Relaxed structures from a DFT study of these cases:
- Al on In's site with added H near the interface of amorphous HfO2 on amorphous In3GaZn2O8
- Al on In's site near the interface of amorphous HfO2 on amorphous In3GaZn2O8

They can include metastable forms and reference structures, such as a clean host or a free molecule. Learned potentials proposed many of the starting structures, and made any amorphous part.

A periodic cell (AlGa10HHf40In29O160Zn20, charge +1), relaxed in r2SCAN:
261
Lattice="11 0 0 0 11 0 0 0 26.6804" pbc="T T T"
O 4.362 5.746 0.327
In 1.739 9.253 0.278
O 5.097 0.002 0.526
O 3.493 8.263 0.738
Ga 0.833 4.083 0.756
O 10.521 5.402 0.921
In 9.634 1.823 0.965
Zn 5.122 1.872 1.084
O 0.422 7.783 1.136
O 7.014 5.294 1.442
Zn 6.924 7.391 1.43
O 7.437 9.663 1.495
O 8.869 7.346 1.585
In 9.643 9.386 1.819
O 0.603 2.604 1.924
O 0.733 10.196 1.939
In 1.902 0.941 1.997
O 1.957 5.048 1.99
In 4.888 9.502 1.976
In 3.683 6.502 2.116
Zn 7.254 0.395 2.348
In 8.902 5.269 2.343
O 3.598 2.147 2.399
Ga 0.755 6.457 2.417
O 9.267 0.398 2.508
Zn 5.958 4.106 2.493
O 6.435 2.252 2.553
O 9.157 3.197 2.758
O 5.411 7.602 2.776
O 3.16 10.405 2.963
Zn 3.041 3.785 3.257
O 2.146 7.323 3.316
O 4.612 5.012 3.483
O 5.817 10.68 3.584
O 10.535 5.908 3.679
Zn 4.301 0.875 3.808
In 1.592 9.234 3.759
O 10.311 9.068 3.923
Zn 7.8 2.421 3.982
In 0.006 3.372 3.973
O 7.919 5.613 4.241
O 0.709 1.26 4.28
In 9.992 0.092 4.562
In 5.809 6.571 4.665
In 9.291 7.357 4.716
O 1.889 3.859 4.783
O 7.331 8.075 4.906
O 8.055 0.67 4.96
In 6.686 9.92 5.361
O 3.55 1.339 5.469
O 9.805 3.63 5.637
O 7.093 3.074 5.686
O 3.896 6.878 5.738
O 1.91 9.192 5.829
Ga 8.113 4.641 5.854
In 1.592 1.248 6.221
In 2.661 5.209 6.159
O 6.348 5.481 6.355
O 4.796 9.672 6.392
O 10.76 0.018 6.576
O 9.948 7.949 6.598
Ga 3.421 8.416 6.612
Zn 5.525 3.559 6.839
Ga 4.311 0.403 6.87
In 7.689 1.414 6.972
Zn 0.388 9.157 7.041
O 7.57 10.332 7.221
O 1.008 5.507 7.338
O 5.622 1.548 7.402
O 8.851 5.323 7.449
O 3.839 4.17 7.47
In 10.585 3.955 7.656
O 2.78 0.332 7.862
O 0.894 2.28 7.926
Ga 9.207 7.052 7.978
O 9.144 2.287 8.103
Zn 6.443 6.04 8.151
O 2.925 8.059 8.412
In 10.393 0.53 8.611
O 6.375 4.049 8.781
Zn 1.45 6.633 8.834
O 7.595 7.537 8.787
O 0.624 9.673 8.975
In 7.146 9.676 9.118
O 10.515 6.994 9.31
Zn 5.47 1.328 9.412
Zn 2.123 2.024 9.387
In 4.356 4.429 9.517
In 2.775 9.954 9.476
O 5.104 10.386 9.557
O 7.343 1.17 9.694
In 8.056 3.341 9.741
O 5.287 6.407 9.742
O 10.061 4.225 9.8
O 9.164 9.983 9.819
O 4.018 2.426 9.89
O 2.639 5.605 10.085
Ga 10.65 8.712 10.366
O 10.5 1.155 10.559
O 2.298 0.517 10.743
In 3.65 7.316 10.73
Ga 9.786 5.859 10.781
In 6.94 7.03 11.002
O 1.641 3.003 11.148
O 1.338 7.78 11.104
O 7.968 5.251 11.162
O 6.754 9.088 11.228
In 8.574 0.596 11.262
O 9.212 7.607 11.334
O 3.613 9.21 11.403
Ga 5.22 10.133 11.55
In 10.63 2.974 11.664
O 8.513 2.697 11.761
Zn 0.806 0.238 11.924
In 3.538 1.936 11.942
O 3.996 4.105 12.044
In 1.99 4.854 11.973
O 5.43 0.913 12.228
O 10.808 5.193 12.198
O 10.938 9.499 12.253
O 5.181 6.815 12.455
Zn 8.027 4.199 12.905
Al 1.157 8.117 12.859
In 8.944 8.851 12.959
O 8.075 10.771 13.072
O 10.75 1.384 13.159
Ga 4.948 5.131 13.193
O 1.942 6.424 13.385
O 2.552 0.945 13.528
O 5.183 9.846 13.617
O 6.353 4.139 13.775
O 1.159 3.729 13.894
O 10.655 7.56 13.973
O 7.649 7.66 13.999
Zn 5.767 8.013 13.959
Hf 6.269 0.445 14.232
O 2.185 8.69 14.246
Zn 3.29 10.275 14.236
Hf 0.094 5.388 14.349
O 9.228 4.503 14.381
Zn 9.662 0.656 14.67
Hf 1.109 1.865 14.718
O 4.231 5.333 14.907
H 10.712 7.956 14.858
O 5.12 1.955 15.086
Hf 2.981 6.989 15.243
O 7.966 0.435 15.439
O 0.369 10.845 15.384
Zn 8.238 6.711 15.536
O 4.755 7.984 15.633
O 10.362 2.356 15.69
Hf 5.722 3.938 15.752
O 1.508 5.704 15.885
O 10.006 5.972 16.149
O 5.699 10.753 16.134
O 2.387 2.322 16.225
O 3.004 10.676 16.212
O 6.859 5.497 16.346
O 7.406 2.85 16.369
Hf 9.214 3.848 16.401
Hf 4.229 1.191 16.82
Hf 1.272 9.776 16.788
O 2.23 7.867 17.02
O 7.577 7.978 17.011
Hf 5.721 8.937 17.15
Hf 7.734 0.981 17.346
O 4.534 3.446 17.312
O 10.663 8.306 17.331
O 0.085 4.131 17.569
Hf 0.573 6.421 17.595
O 9.432 10.752 17.703
Hf 1.99 3.363 17.874
O 8.615 4.737 18.154
O 5.866 1.308 18.284
O 9.169 2.153 18.261
Hf 7.047 6.051 18.319
Hf 8.956 8.863 18.349
O 5.244 7.428 18.425
O 4.433 9.94 18.511
O 7.151 10.071 18.485
O 1.232 10.723 18.531
O 3.3 1.906 18.672
O 2.138 5.219 18.706
O 0.839 2.203 19.122
Hf 10.421 0.637 19.27
O 5.946 4.823 19.282
Hf 5.178 3.028 19.423
Hf 10.025 3.748 19.418
O 10.667 5.948 19.475
O 8.289 7.236 19.482
Hf 3.68 8.223 19.529
O 1.559 7.806 19.747
O 9.99 9.507 19.999
Hf 5.866 10.768 20.017
Hf 2.447 0.749 20.133
O 6.784 2.432 20.465
Hf 1.522 5.838 20.622
O 4.472 1.077 20.731
O 9.76 2.026 20.718
O 8.653 4.572 20.684
O 3.645 6.569 20.674
O 2.694 9.807 20.81
O 5.044 9.071 20.922
O 0.57 0.254 21.033
O 0.432 4.064 21.041
O 4.286 3.72 21.147
Hf 9.283 6.398 21.128
Hf 0.684 9.125 21.203
O 7.294 10.659 21.365
O 2.259 1.994 21.748
Hf 7.489 3.474 21.949
O 0.103 7.039 21.85
Hf 0.26 2.215 22.107
O 8.017 7.648 22.089
Hf 4.402 5.513 22.25
O 6.422 5.205 22.386
O 2.246 5.659 22.527
Hf 4.136 2.183 22.664
Hf 3.877 9.182 22.659
Hf 8.193 9.559 22.673
O 1.95 8.595 22.849
O 10.209 9.425 22.805
O 4.19 0.079 23.14
O 8.893 5.411 23.063
O 6.192 2.373 23.232
O 8.909 2.645 23.26
O 4.792 7.402 23.28
O 4.029 4.071 23.64
O 0.581 0.71 23.737
O 0.434 3.293 23.837
Hf 7.284 6.599 23.802
Hf 1.357 6.877 23.832
O 7.283 8.664 24.277
O 8.617 10.949 24.254
O 3.211 1.868 24.583
Hf 9.715 4.248 24.554
Hf 7.526 1.728 24.675
Hf 10.507 10.265 24.704
O 6.138 0.214 24.929
O 10.947 5.927 24.921
O 3.757 9.23 24.877
O 5.773 5.816 24.993
O 2.815 6.323 25.053
Hf 4.135 0.157 25.288
Hf 1.167 1.914 25.279
O 0.587 8.52 25.256
O 8.034 3.533 25.478
O 8.43 6.255 25.489
Hf 3.86 4.314 25.613
Hf 4.504 7.393 25.598
Hf 7.286 9.918 26.1
O 10.859 0.569 26.224
O 10.59 3.132 26.211
O 9.291 9.165 26.229
O 2.167 3.526 26.294
Zn 6.756 4.702 26.313
O 5.303 3.145 26.35
Hf 10.045 7.133 26.364
O 2.399 0.319 26.532
O 7.938 0.982 26.641
O 6.056 8.3 26.577

A periodic cell (AlGa10HHf40In29O160Zn20, charge +1), relaxed in r2SCAN:
261
Lattice="11 0 0 0 11 0 0 0 26.6804" pbc="T T T"
O 4.35 5.734 0.333
In 1.727 9.232 0.26
O 5.085 10.992 0.504
Ga 0.832 4.072 0.743
O 3.481 8.252 0.733
O 10.514 5.391 0.925
In 9.63 1.817 0.957
Zn 5.119 1.86 1.063
O 0.405 7.779 1.133
O 7.004 5.284 1.442
Zn 6.909 7.375 1.421
O 7.419 9.657 1.49
O 8.854 7.335 1.581
In 9.617 9.38 1.805
In 1.906 0.933 1.938
O 0.599 2.591 1.917
O 0.71 10.202 1.906
O 1.948 5.045 1.974
In 4.883 9.495 1.957
In 3.669 6.501 2.119
Zn 7.238 0.404 2.318
In 8.889 5.263 2.349
O 3.593 2.137 2.376
Ga 0.735 6.444 2.407
O 9.247 0.395 2.501
O 6.428 2.257 2.536
Zn 5.929 4.104 2.479
O 9.148 3.192 2.76
O 5.402 7.598 2.773
O 3.144 10.403 2.928
Zn 3.027 3.773 3.222
O 2.119 7.322 3.308
O 4.595 5.007 3.487
O 5.796 10.69 3.56
O 10.517 5.909 3.68
In 1.552 9.242 3.701
Zn 4.263 0.864 3.804
O 10.28 9.07 3.907
Zn 7.77 2.434 3.982
In 10.991 3.354 3.973
O 0.669 1.256 4.292
O 7.899 5.615 4.252
In 9.957 0.087 4.556
O 1.88 3.867 4.747
In 5.809 6.571 4.664
In 9.283 7.359 4.719
O 7.325 8.083 4.911
O 8.025 0.681 4.958
In 6.659 9.929 5.331
O 3.52 1.351 5.464
O 9.779 3.621 5.634
O 7.057 3.093 5.692
O 3.869 6.904 5.669
O 1.869 9.287 5.763
Ga 8.091 4.647 5.866
In 2.669 5.212 6.1
In 1.559 1.179 6.216
O 6.333 5.512 6.388
O 4.768 9.701 6.356
Ga 3.377 8.459 6.504
O 10.704 0 6.585
O 9.964 7.928 6.606
Ga 4.29 0.427 6.868
Zn 5.508 3.602 6.899
In 7.654 1.424 6.961
Zn 0.391 9.159 7.049
O 7.499 10.345 7.213
O 1.005 5.464 7.291
O 5.588 1.583 7.41
O 3.824 4.278 7.517
O 8.849 5.312 7.458
In 10.569 3.934 7.643
O 2.756 0.325 7.86
O 0.868 2.251 7.924
Ga 9.214 7.035 7.986
O 9.104 2.29 8.109
Zn 6.413 6.061 8.2
O 2.817 8.099 8.254
In 10.368 0.545 8.608
Zn 1.535 6.639 8.674
O 6.34 4.083 8.824
O 7.602 7.54 8.798
O 0.589 9.677 9.004
In 7.068 9.698 9.103
O 10.54 6.992 9.321
Zn 5.444 1.361 9.415
Zn 2.141 1.986 9.355
In 2.772 9.893 9.457
In 4.296 4.511 9.574
O 5.005 10.427 9.554
O 7.308 1.151 9.707
In 8.028 3.345 9.745
O 10.05 4.225 9.789
O 5.271 6.435 9.841
O 9.107 10.003 9.785
O 4.003 2.484 9.872
O 2.549 5.787 10.234
Ga 10.511 8.771 10.338
O 10.48 1.134 10.566
O 2.329 0.502 10.719
Ga 9.802 5.872 10.791
H 1.289 6.947 10.905
In 7.029 7.082 11.018
O 1.677 3.013 11.157
O 8.006 5.27 11.181
In 3.796 7.212 11.172
O 1.146 7.861 11.183
O 6.647 9.108 11.151
In 8.543 0.568 11.281
O 9.202 7.666 11.352
O 3.534 9.183 11.43
Ga 5.149 10.15 11.54
In 10.631 2.993 11.583
O 8.502 2.689 11.749
Zn 0.844 0.305 11.935
In 3.555 1.942 11.91
O 4.063 4.166 12.019
In 2.027 4.795 12.15
O 5.43 0.918 12.219
O 10.853 5.192 12.183
O 0.016 9.587 12.333
O 5.396 6.795 12.568
Zn 8.033 4.184 12.904
Al 1.157 8.191 13.016
O 10.793 1.494 13.146
In 9.178 8.8 13.149
O 8.106 10.686 13.073
O 2.414 6.682 13.159
Ga 5.01 5.113 13.256
O 2.563 0.995 13.518
O 5.159 9.856 13.608
O 6.373 4.064 13.801
O 10.763 7.439 13.85
O 1.224 3.89 13.954
Zn 5.884 8.088 14.015
O 7.734 7.701 14.062
Hf 6.302 0.437 14.226
Zn 3.293 10.332 14.257
O 9.154 4.582 14.416
Hf 10.958 5.516 14.386
O 2.11 8.77 14.472
Zn 9.71 0.724 14.648
Hf 1.137 1.981 14.71
O 4.254 5.324 14.944
O 5.146 1.933 15.098
Hf 3.06 7.03 15.282
O 8.009 0.505 15.401
O 0.415 10.961 15.388
O 10.388 2.445 15.648
Zn 8.256 6.709 15.581
O 4.823 8.002 15.643
Hf 5.751 3.913 15.786
O 1.472 5.878 15.817
O 5.78 10.742 16.135
O 2.422 2.345 16.231
O 9.978 5.956 16.239
O 3.055 10.687 16.221
O 7.417 2.846 16.406
Hf 9.212 3.866 16.441
O 6.873 5.483 16.375
Hf 1.297 9.757 16.696
Hf 4.266 1.177 16.838
O 7.598 7.963 17.037
O 2.392 7.872 17.168
Hf 5.761 8.942 17.188
Hf 7.752 0.958 17.334
O 4.567 3.434 17.34
O 10.734 8.306 17.367
O 0.12 4.129 17.581
Hf 0.622 6.44 17.632
O 9.438 10.718 17.672
Hf 2.011 3.342 17.901
O 9.213 2.126 18.228
O 8.602 4.696 18.207
O 5.894 1.288 18.29
Hf 7.041 6.04 18.348
Hf 8.994 8.834 18.344
O 5.255 7.407 18.419
O 4.447 9.937 18.502
O 7.177 10.05 18.506
O 1.252 10.696 18.47
O 3.326 1.878 18.669
O 2.165 5.213 18.706
O 0.869 2.168 19.121
Hf 10.452 0.599 19.232
O 5.947 4.821 19.328
Hf 5.2 3.007 19.433
Hf 10.04 3.717 19.427
Hf 3.605 8.188 19.421
O 10.665 5.907 19.49
O 8.305 7.215 19.492
O 1.496 7.756 19.727
O 9.99 9.503 19.995
Hf 5.873 10.728 20.029
Hf 2.466 0.703 20.106
O 6.802 2.429 20.476
Hf 1.514 5.807 20.632
O 4.488 1.058 20.725
O 9.789 1.979 20.696
O 8.69 4.53 20.721
O 3.615 6.594 20.666
O 2.688 9.746 20.755
O 5.042 9.048 20.887
O 0.596 0.213 21.006
O 0.462 4.022 21.034
O 4.268 3.7 21.136
Hf 9.28 6.372 21.137
Hf 0.679 9.095 21.196
O 7.292 10.653 21.389
O 2.27 1.948 21.728
O 0.094 7.005 21.867
Hf 7.479 3.471 21.968
Hf 0.279 2.169 22.086
O 8.012 7.629 22.093
Hf 4.392 5.499 22.221
O 6.409 5.196 22.382
O 2.246 5.642 22.531
Hf 3.887 9.139 22.608
Hf 4.134 2.16 22.652
Hf 8.19 9.54 22.676
O 1.95 8.571 22.828
O 10.208 9.409 22.799
O 4.185 0.038 23.113
O 8.869 5.392 23.079
O 6.182 2.358 23.237
O 8.896 2.623 23.261
O 4.801 7.374 23.269
O 4.028 4.059 23.626
O 0.583 0.684 23.722
O 0.429 3.265 23.818
Hf 7.262 6.588 23.802
Hf 1.349 6.865 23.83
O 7.271 8.651 24.278
O 8.612 10.931 24.257
Hf 9.715 4.221 24.543
O 3.208 1.84 24.559
Hf 7.518 1.714 24.673
Hf 10.501 10.252 24.697
O 6.132 0.195 24.916
O 10.934 5.91 24.916
O 3.747 9.198 24.859
O 5.759 5.795 24.999
O 2.806 6.308 25.053
O 0.577 8.503 25.244
Hf 4.128 0.123 25.257
Hf 1.166 1.902 25.26
O 8.04 3.515 25.482
O 8.406 6.256 25.497
Hf 3.865 4.307 25.601
Hf 4.492 7.378 25.596
Hf 7.275 9.903 26.092
O 10.85 0.568 26.207
O 10.594 3.125 26.203
O 9.284 9.154 26.227
O 5.308 3.136 26.336
O 2.172 3.504 26.285
Zn 6.764 4.691 26.311
Hf 10.028 7.115 26.36
O 2.39 0.295 26.503
O 7.926 0.969 26.643
O 6.042 8.289 26.574

A periodic cell (AlGa10HHf40In29O160Zn20, charge +1), relaxed in r2SCAN:
261
Lattice="11 0 0 0 11 0 0 0 26.6804" pbc="T T T"
O 4.361 5.76 0.323
In 1.741 9.273 0.286
O 5.087 0.029 0.544
O 3.49 8.273 0.741
Ga 0.83 4.1 0.768
O 10.523 5.421 0.928
In 9.63 1.841 0.964
Zn 5.089 1.901 1.09
O 0.426 7.795 1.144
O 7.006 5.315 1.439
Zn 6.922 7.417 1.437
O 7.44 9.665 1.488
O 8.87 7.358 1.592
In 9.641 9.399 1.819
O 0.591 2.625 1.932
O 0.728 10.206 1.95
In 1.883 0.957 2.019
O 1.953 5.055 2.013
In 4.875 9.51 1.973
In 3.68 6.51 2.115
Zn 7.24 0.416 2.291
In 8.894 5.281 2.335
O 3.578 2.169 2.409
Ga 0.752 6.469 2.426
O 9.258 0.411 2.503
O 6.417 2.265 2.547
Zn 5.954 4.121 2.483
O 9.144 3.211 2.755
O 5.403 7.612 2.783
O 3.154 10.417 2.97
Zn 3.03 3.801 3.29
O 2.147 7.332 3.321
O 4.609 5.018 3.483
O 5.816 10.696 3.564
O 10.533 5.903 3.685
Zn 4.305 0.892 3.794
In 1.592 9.24 3.767
O 10.308 9.073 3.926
Zn 7.79 2.41 3.962
In 10.989 3.4 3.971
O 7.915 5.614 4.238
O 0.707 1.276 4.263
In 9.992 0.105 4.547
In 5.8 6.562 4.67
In 9.28 7.361 4.708
O 1.873 3.842 4.822
O 8.051 0.667 4.948
O 7.317 8.069 4.906
In 6.671 9.921 5.33
O 3.544 1.354 5.452
O 9.797 3.623 5.648
O 7.082 3.067 5.664
Ga 8.105 4.635 5.845
O 3.891 6.851 5.759
O 1.913 9.159 5.838
In 1.583 1.32 6.204
In 2.637 5.203 6.203
O 6.341 5.464 6.356
O 4.781 9.67 6.381
O 10.765 0.04 6.555
O 9.937 7.955 6.589
Ga 3.428 8.397 6.614
Ga 4.286 0.402 6.844
Zn 5.516 3.546 6.802
In 7.673 1.409 6.944
Zn 0.37 9.171 7.008
O 7.531 10.329 7.197
O 5.611 1.526 7.394
O 8.839 5.335 7.436
O 0.985 5.529 7.372
O 3.83 4.111 7.454
In 10.559 3.962 7.673
O 2.754 0.353 7.84
O 0.876 2.289 7.939
Ga 9.202 7.059 7.967
O 9.106 2.271 8.104
Zn 6.494 5.993 8.165
O 2.981 8.049 8.443
In 10.376 0.548 8.585
O 6.387 3.996 8.764
O 7.591 7.534 8.773
Zn 1.429 6.615 8.912
O 0.601 9.654 8.945
In 7.095 9.66 9.079
O 10.495 7.017 9.334
Zn 5.461 1.292 9.388
Zn 2.121 1.99 9.398
In 2.736 9.94 9.419
In 4.384 4.365 9.497
O 5.019 10.359 9.592
O 7.318 1.099 9.742
O 9.126 9.992 9.726
In 8.035 3.278 9.778
O 10.016 4.208 9.785
O 5.332 6.359 9.753
O 4.017 2.375 9.904
O 2.652 5.477 10.023
Ga 10.495 8.759 10.28
O 10.482 1.124 10.549
In 3.672 7.227 10.646
O 2.338 0.431 10.764
Ga 9.74 5.837 10.785
O 1.592 7.697 11.036
O 1.639 2.919 11.15
In 6.958 7.047 11.06
O 7.935 5.216 11.176
O 6.764 9.122 11.164
In 8.578 0.511 11.301
O 9.139 7.597 11.322
O 3.759 9.162 11.478
Ga 5.328 10.208 11.575
In 10.621 2.945 11.686
O 8.506 2.64 11.789
Zn 0.802 0.201 11.891
In 1.99 4.79 11.943
In 3.554 1.92 11.963
O 4.012 4.079 12.04
O 10.811 5.146 12.135
O 0.002 9.406 12.056
O 5.494 0.959 12.26
H 3.318 9.017 12.352
O 5.177 6.817 12.451
Al 1.156 7.992 12.76
Zn 8.018 4.169 12.919
O 10.764 1.316 13.135
In 9.146 8.709 13.112
O 8.208 10.65 13.132
Ga 4.954 5.124 13.186
O 1.977 6.331 13.358
O 2.582 0.971 13.563
O 5.216 9.866 13.61
O 1.101 3.725 13.844
O 6.344 4.126 13.796
O 10.757 7.49 13.814
O 2.464 8.656 13.847
O 7.639 7.605 13.981
Zn 5.777 8.027 13.976
Hf 6.273 0.456 14.282
Hf 0.065 5.509 14.31
O 9.226 4.522 14.372
Zn 3.267 10.326 14.369
Zn 9.651 0.567 14.641
Hf 1.074 1.911 14.686
O 4.237 5.339 14.901
O 5.116 1.955 15.123
Hf 2.97 6.979 15.147
O 0.357 10.786 15.339
O 7.948 0.456 15.471
Zn 8.231 6.733 15.559
O 4.731 7.988 15.638
O 10.32 2.309 15.671
Hf 5.709 3.953 15.774
O 1.516 5.671 15.846
O 9.995 6 16.138
O 5.633 10.732 16.12
O 2.355 2.298 16.221
O 2.935 10.648 16.282
O 7.41 2.884 16.385
Hf 9.237 3.856 16.365
O 6.823 5.53 16.359
Hf 4.185 1.179 16.832
O 2.081 7.917 16.812
Hf 1.129 9.786 16.846
O 7.565 8.004 17.035
Hf 5.702 8.936 17.155
O 4.476 3.474 17.316
Hf 7.752 1.024 17.371
O 0.084 4.132 17.538
Hf 0.551 6.432 17.525
O 10.621 8.311 17.46
O 9.466 10.77 17.72
Hf 1.999 3.388 17.852
O 8.631 4.761 18.128
O 5.852 1.338 18.263
O 9.17 2.173 18.29
Hf 7.06 6.052 18.325
Hf 8.925 8.892 18.408
O 5.238 7.45 18.452
O 4.448 9.967 18.539
O 7.151 10.129 18.49
O 1.206 10.752 18.595
O 3.284 1.916 18.676
O 2.129 5.249 18.681
O 0.832 2.251 19.139
Hf 10.41 0.672 19.309
O 5.959 4.813 19.274
Hf 5.158 3.039 19.418
Hf 10.043 3.785 19.407
O 10.682 5.974 19.46
O 8.281 7.247 19.505
Hf 3.735 8.274 19.605
O 1.616 7.864 19.759
Hf 5.882 10.835 20.03
O 9.961 9.549 20.059
Hf 2.433 0.786 20.157
O 6.77 2.396 20.454
Hf 1.538 5.878 20.595
O 4.46 1.11 20.742
O 9.746 2.08 20.743
O 8.641 4.595 20.663
O 3.675 6.573 20.673
O 2.706 9.862 20.859
O 5.067 9.122 20.971
O 0.56 0.299 21.07
O 0.422 4.114 21.052
Hf 9.302 6.408 21.127
O 4.301 3.741 21.154
Hf 0.695 9.161 21.215
O 7.313 10.685 21.373
O 2.256 2.041 21.767
O 0.121 7.075 21.835
Hf 7.503 3.462 21.92
Hf 0.257 2.265 22.12
O 8.036 7.661 22.091
Hf 4.417 5.535 22.257
O 6.441 5.206 22.386
O 2.255 5.684 22.512
Hf 4.135 2.214 22.675
Hf 3.878 9.225 22.696
Hf 8.214 9.571 22.669
O 10.227 9.44 22.827
O 1.955 8.62 22.867
O 8.92 5.431 23.057
O 4.185 0.123 23.165
O 6.2 2.389 23.228
O 8.908 2.668 23.268
O 4.79 7.428 23.29
O 4.032 4.096 23.643
O 0.582 0.739 23.755
Hf 7.303 6.606 23.796
Hf 1.362 6.889 23.82
O 0.435 3.327 23.855
O 7.301 8.674 24.276
O 8.62 10.963 24.262
O 3.216 1.91 24.61
Hf 9.709 4.275 24.567
Hf 7.526 1.746 24.677
Hf 10.514 10.286 24.715
O 6.139 0.229 24.94
O 10.958 5.949 24.926
O 3.765 9.261 24.893
O 5.784 5.838 24.99
O 2.819 6.337 25.047
Hf 4.136 0.192 25.309
Hf 1.164 1.937 25.294
O 0.594 8.54 25.268
O 8.033 3.543 25.492
O 8.448 6.252 25.485
Hf 3.85 4.326 25.613
Hf 4.507 7.406 25.593
Hf 7.293 9.923 26.09
O 10.858 0.589 26.24
O 10.586 3.152 26.22
O 9.297 9.176 26.232
O 2.161 3.551 26.31
Zn 6.75 4.717 26.311
O 5.3 3.164 26.354
Hf 10.058 7.151 26.364
O 2.395 0.341 26.545
O 6.055 8.316 26.574
O 7.932 0.991 26.652
